Relaxed crystal structures

SbO2 (Cc), relaxed in r2SCAN:
{"group": "Cc", "cell": {"a": 10.197, "b": 5.628, "c": 7.548, "beta": 93.7}, "sites": [["Sb", "4a", 0, -0.0098, 0], ["Sb", "4a", 0.3327, 0.9495, 0.1542], ["O", "4a", -0.0086, 0.1079, 0.2492], ["O", "4a", 0.1802, 0.0774, 0.9955], ["O", "4a", 0.867, 0.2262, 0.9497], ["O", "4a", 0.9641, 0.6697, 0.0629]]}

SbO2 (R3m), relaxed in r2SCAN:
{"group": "R3m", "cell": {"a": 7.378, "c": 18.916}, "sites": [["Sb", "9b", 0.1622, 0.8378, 0], ["Sb", "9b", 0.1703, 0.8297, 0.1993], ["O", "9b", 0.1304, 0.8696, 0.3299], ["O", "9b", 0.1383, 0.8617, 0.0995], ["O", "9b", 0.1975, 0.8025, 0.8877], ["O", "9b", 0.2046, 0.7954, 0.6419]]}

SbO2 (Cm), no spin, relaxed in r2SCAN:
{"group": "Cm", "cell": {"a": 12.741, "b": 7.4, "c": 7.409, "beta": 121.92}, "sites": [["Sb", "2a", 0.1622, 0, 0], ["Sb", "4b", 0.9185, 0.2446, -0.0039], ["Sb", "2a", 0.3643, 0, 0.5808], ["Sb", "4b", 0.6191, 0.7594, 0.6024], ["O", "2a", 0.4537, 0, 0.9637], ["O", "4b", 0.7678, 0.6943, 0.9973], ["O", "2a", 0.8512, 0, 0.9366], ["O", "4b", 0.0397, 0.1922, 0.9184], ["O", "2a", 0.0949, 0, 0.6646], ["O", "4b", 0.7916, 0.2908, 0.6572], ["O", "2a", 0.2184, 0, 0.2954], ["O", "4b", 0.0254, 0.2282, 0.2978]]}

SbO2 (P-6m2), relaxed in r2SCAN:
{"group": "P-6m2", "cell": {"a": 7.296, "c": 6.348}, "sites": [["Sb", "3j", 0.1631, 0.8369, 0], ["Sb", "3k", 0.851, 0.149, 0.5], ["O", "3j", 0.4604, 0.5396, 0], ["O", "3j", 0.8584, 0.1416, 0], ["O", "6n", 0.1291, 0.8709, 0.3175]]}

SbO2 (P1), no spin, relaxed in r2SCAN:
{"group": "P1", "cell": {"a": 7.337, "b": 7.269, "c": 6.276, "alpha": 87.99, "beta": 74.87, "gamma": 119.3}, "sites": [["Sb", "1a", 0.163, 0.837, 0], ["Sb", "1a", 0.1352, 0.3239, 0.0201], ["Sb", "1a", 0.6436, 0.8059, 0.0175], ["Sb", "1a", 0.6877, 0.01, 0.4821], ["Sb", "1a", 0.9478, 0.672, 0.5964], ["Sb", "1a", 0.3387, 0.3661, 0.4451], ["O", "1a", 0.4301, 0.4997, 0.0561], ["O", "1a", 0.4773, 0.9212, -0.0636], ["O", "1a", 0.0555, 0.5334, 0.1099], ["O", "1a", 0.8174, 0.0852, 0.1094], ["O", "1a", 0.8518, 0.713, -0.0001], ["O", "1a", 0.2391, 0.1342, -0.0905], ["O", "1a", 0.1094, 0.8757, 0.3095], ["O", "1a", 0.0592, 0.2333, 0.3572], ["O", "1a", 0.5289, 0.7252, 0.3585], ["O", "1a", 0.217, 0.8338, 0.6747], ["O", "1a", 0.1668, 0.4129, 0.7105], ["O", "1a", 0.7764, 0.8517, 0.675]]}

SbO2 (C2), relaxed in r2SCAN:
{"group": "I2", "cell": {"a": 7.35, "b": 10.508, "c": 7.166, "beta": 91.05}, "sites": [["Sb", "4c", 0.0477, 0.1108, 0.2189], ["Sb", "4c", -0.0087, 0.61, 0.2507], ["Sb", "4c", 0.2533, 0.363, -0.0074], ["O", "2a", 0, 0.2965, 0], ["O", "2a", 0, 0.6761, 0], ["O", "2b", 0, 0.5421, 0.5], ["O", "2b", 0, 0.9276, 0.5], ["O", "4c", 0.2149, 0.4925, 0.1989], ["O", "4c", 0.8038, 0.4849, 0.1979], ["O", "4c", 0.2864, 0.2245, 0.1866], ["O", "4c", 0.6979, 0.235, 0.1953]]}

SbO2 (Cm), no spin, relaxed in r2SCAN:
{"group": "Cm", "cell": {"a": 12.833, "b": 7.182, "c": 7.408, "beta": 125.09}, "sites": [["Sb", "2a", 0, 0, 0], ["Sb", "2a", 0.0112, 0, 0.5167], ["Sb", "4b", 0.2496, 0.2863, 0.0727], ["Sb", "4b", 0.2529, 0.2503, 0.5229], ["O", "2a", 0.0678, 0, 0.8214], ["O", "2a", 0.3177, 0, 0.5668], ["O", "2a", 0.6874, 0, 0.4358], ["O", "2a", 0.9381, 0, 0.1927], ["O", "4b", 0.1244, 0.2028, 0.577], ["O", "4b", 0.1362, 0.1946, 0.1845], ["O", "4b", 0.3692, 0.3112, 0.4159], ["O", "4b", 0.38, 0.3018, 0.8332]]}

SbO2 (P-1), relaxed in r2SCAN:
{"group": "P-1", "cell": {"a": 7.593, "b": 10.026, "c": 6.618, "alpha": 110.53, "beta": 88.42, "gamma": 66.63}, "sites": [["Sb", "1e", 0.5, 0.5, 0], ["Sb", "1c", 0, 0.5, 0], ["Sb", "2i", 0.0851, 0.8251, 0.9709], ["Sb", "2i", 0.2135, 0.5383, 0.4071], ["Sb", "2i", 0.2248, 0.8977, 0.5439], ["O", "2i", 0.1735, 0.9857, 0.9491], ["O", "2i", 0.2852, 0.4354, 0.0227], ["O", "2i", 0.3535, 0.6704, 0.9067], ["O", "2i", 0.9685, 0.6816, 0.9258], ["O", "2i", 0.3784, 0.6362, 0.3151], ["O", "2i", 0.9615, 0.6222, 0.3155], ["O", "2i", 0.0537, 0.9045, 0.3038], ["O", "2i", 0.8921, 0.2253, 0.3585]]}

SbO2 (C2), relaxed in r2SCAN:
{"group": "I2", "cell": {"a": 11.297, "b": 6.482, "c": 8.455, "beta": 92.71}, "sites": [["Sb", "4c", 0.9839, 0, 0.1675], ["Sb", "2a", 0, 0.5065, 0], ["Sb", "2b", 0, 0.2228, 0.5], ["Sb", "4c", 0.2031, 0.8364, 0.5118], ["O", "4c", 0.1193, 0.0076, 0.0263], ["O", "4c", 0.0918, 0.0168, 0.3684], ["O", "4c", 0.8652, 0.0474, 0.3375], ["O", "4c", 0.9829, 0.3031, 0.1773], ["O", "4c", 0.9823, 0.7033, 0.1802], ["O", "4c", 0.1729, 0.5144, 0.0441]]}
